Relaxed crystal structures

ZrFe5Ge (P63/mmc), relaxed in r2SCAN:
{"group": "P6_3/mmc", "cell": {"a": 4.278, "c": 12.175}, "sites": [["Zr", "2a", 0, 0, 0], ["Fe", "2c", "1/3", "2/3", 0.25], ["Fe", "4f", "1/3", "2/3", 0.0608], ["Fe", "4f", "1/3", "2/3", 0.6463], ["Ge", "2b", 0, 0, 0.25]]}

ZrFe5Ge (P4/nmm), relaxed in r2SCAN:
{"group": "P4/nmm", "origin": 2, "cell": {"a": 3.897, "c": 12.858}, "sites": [["Fe", "2a", 0.75, 0.25, 0], ["Fe", "2c", 0.25, 0.25, 0.1159], ["Fe", "2c", 0.25, 0.25, 0.8829], ["Fe", "4f", 0.75, 0.25, 0.2376], ["Ge", "2c", 0.25, 0.25, 0.3686], ["Zr", "2c", 0.25, 0.25, 0.5891]]}

ZrFe5Ge (Pmn21), relaxed in r2SCAN:
{"group": "Pmn2_1", "cell": {"a": 3.994, "b": 7.137, "c": 6.897}, "sites": [["Zr", "2a", 0, 0.2522, 0.5], ["Fe", "2a", 0, 0.1268, 0.0748], ["Fe", "2a", 0, 0.412, 0.8927], ["Fe", "2a", 0, 0.8554, 0.3382], ["Fe", "2a", 0, 0.6378, 0.6197], ["Fe", "2a", 0, 0.5333, 0.217], ["Ge", "2a", 0, 0.949, 0.769]]}

ZrFe5Ge (Cmcm), relaxed in r2SCAN:
{"group": "Cmcm", "cell": {"a": 4.25, "b": 20.646, "c": 4.247}, "sites": [["Zr", "4c", 0, 0.3233, 0.25], ["Ge", "4c", 0, 0.1752, 0.25], ["Fe", "4c", 0, 0.4664, 0.25], ["Fe", "4c", 0, 0.0342, 0.25], ["Fe", "4c", 0, 0.5955, 0.25], ["Fe", "4c", 0, 0.9043, 0.25], ["Fe", "4c", 0, 0.7503, 0.25]]}

ZrFe5Ge (P4/nmm), relaxed in r2SCAN:
{"group": "P4/nmm", "origin": 2, "cell": {"a": 3.872, "c": 64.723}, "sites": [["Fe", "2a", 0.75, 0.25, 0], ["Fe", "2c", 0.25, 0.25, 0.0237], ["Fe", "2c", 0.25, 0.25, 0.9763], ["Fe", "4f", 0.75, 0.25, 0.0473], ["Fe", "2c", 0.25, 0.25, 0.071], ["Fe", "2c", 0.25, 0.25, 0.929], ["Fe", "4f", 0.75, 0.25, 0.0947], ["Fe", "2c", 0.25, 0.25, 0.1183], ["Fe", "2c", 0.25, 0.25, 0.8817], ["Fe", "4f", 0.75, 0.25, 0.1419], ["Fe", "2c", 0.25, 0.25, 0.1656], ["Fe", "2c", 0.25, 0.25, 0.8344], ["Fe", "4f", 0.75, 0.25, 0.1892], ["Fe", "2c", 0.25, 0.25, 0.2123], ["Fe", "2c", 0.25, 0.25, 0.7875], ["Fe", "4f", 0.75, 0.25, 0.2369], ["Fe", "4f", 0.75, 0.25, 0.342], ["Fe", "4f", 0.75, 0.25, 0.4474], ["Ge", "2c", 0.25, 0.25, 0.2631], ["Ge", "2c", 0.25, 0.25, 0.3678], ["Ge", "2c", 0.25, 0.25, 0.4731], ["Ge", "2c", 0.25, 0.25, 0.5784], ["Ge", "2c", 0.25, 0.25, 0.6839], ["Zr", "2c", 0.25, 0.25, 0.3064], ["Zr", "2c", 0.25, 0.25, 0.4115], ["Zr", "2c", 0.25, 0.25, 0.5168], ["Zr", "2c", 0.25, 0.25, 0.6221], ["Zr", "2c", 0.25, 0.25, 0.728]]}

ZrFe5Ge (P63/mmc), relaxed in r2SCAN:
{"group": "P6_3/mmc", "cell": {"a": 4.855, "c": 18.912}, "sites": [["Zr", "2c", "1/3", "2/3", 0.25], ["Zr", "2a", 0, 0, 0], ["Fe", "2b", 0, 0, 0.25], ["Fe", "2d", "1/3", "2/3", 0.75], ["Fe", "4f", "1/3", "2/3", 0.5383], ["Fe", "12k", 0.8346, 0.6692, 0.142], ["Ge", "4f", "1/3", "2/3", 0.0891]]}

ZrFe5Ge (Pmma), relaxed in r2SCAN:
{"group": "Pmma", "cell": {"a": 3.944, "b": 3.984, "c": 24.762}, "sites": [["Fe", "2e", 0.25, 0, 0.0297], ["Fe", "2f", 0.25, 0.5, 0.9702], ["Fe", "2f", 0.25, 0.5, 0.0893], ["Fe", "2e", 0.25, 0, 0.9106], ["Fe", "2e", 0.25, 0, 0.1483], ["Fe", "2f", 0.25, 0.5, 0.851], ["Fe", "2f", 0.25, 0.5, 0.2084], ["Fe", "2e", 0.25, 0, 0.7919], ["Fe", "2f", 0.25, 0.5, 0.4727], ["Fe", "2e", 0.25, 0, 0.5281], ["Ge", "2e", 0.25, 0, 0.2745], ["Zr", "2e", 0.25, 0, 0.3895], ["Zr", "2f", 0.25, 0.5, 0.7071], ["Ge", "2f", 0.25, 0.5, 0.5915]]}

ZrFe5Ge (Pnma), relaxed in r2SCAN:
{"group": "Pnma", "cell": {"a": 7.797, "b": 4.913, "c": 10.005}, "sites": [["Zr", "4c", 0.2618, 0.25, 0.5659], ["Fe", "8d", 0.0599, 0.5057, 0.3106], ["Ge", "4c", 0.1467, 0.25, 0.857], ["Fe", "4c", 0.3087, 0.25, 0.2562], ["Fe", "4c", 0.0593, 0.25, 0.0973], ["Fe", "4c", 0.4062, 0.25, 0.0196]]}

ZrFe5Ge (P4/nmm), relaxed in r2SCAN:
{"group": "P4/nmm", "origin": 2, "cell": {"a": 3.882, "c": 51.642}, "sites": [["Zr", "2c", 0.25, 0.25, 0.1032], ["Zr", "2c", 0.25, 0.25, 0.2795], ["Zr", "2c", 0.25, 0.25, 0.7647], ["Zr", "2c", 0.25, 0.25, 0.8527], ["Fe", "2a", 0.75, 0.25, 0], ["Fe", "2b", 0.75, 0.25, 0.5], ["Fe", "2c", 0.25, 0.25, 0.0293], ["Fe", "2c", 0.25, 0.25, 0.3529], ["Fe", "2c", 0.25, 0.25, 0.4116], ["Fe", "2c", 0.25, 0.25, 0.4705], ["Fe", "2c", 0.25, 0.25, 0.5295], ["Fe", "2c", 0.25, 0.25, 0.5884], ["Fe", "2c", 0.25, 0.25, 0.6468], ["Fe", "2c", 0.25, 0.25, 0.971], ["Fe", "4f", 0.75, 0.25, 0.0596], ["Fe", "4f", 0.75, 0.25, 0.1913], ["Fe", "4f", 0.75, 0.25, 0.3228], ["Fe", "4f", 0.75, 0.25, 0.3821], ["Fe", "4f", 0.75, 0.25, 0.441], ["Ge", "2c", 0.25, 0.25, 0.158], ["Ge", "2c", 0.25, 0.25, 0.2247], ["Ge", "2c", 0.25, 0.25, 0.7099], ["Ge", "2c", 0.25, 0.25, 0.9075]]}
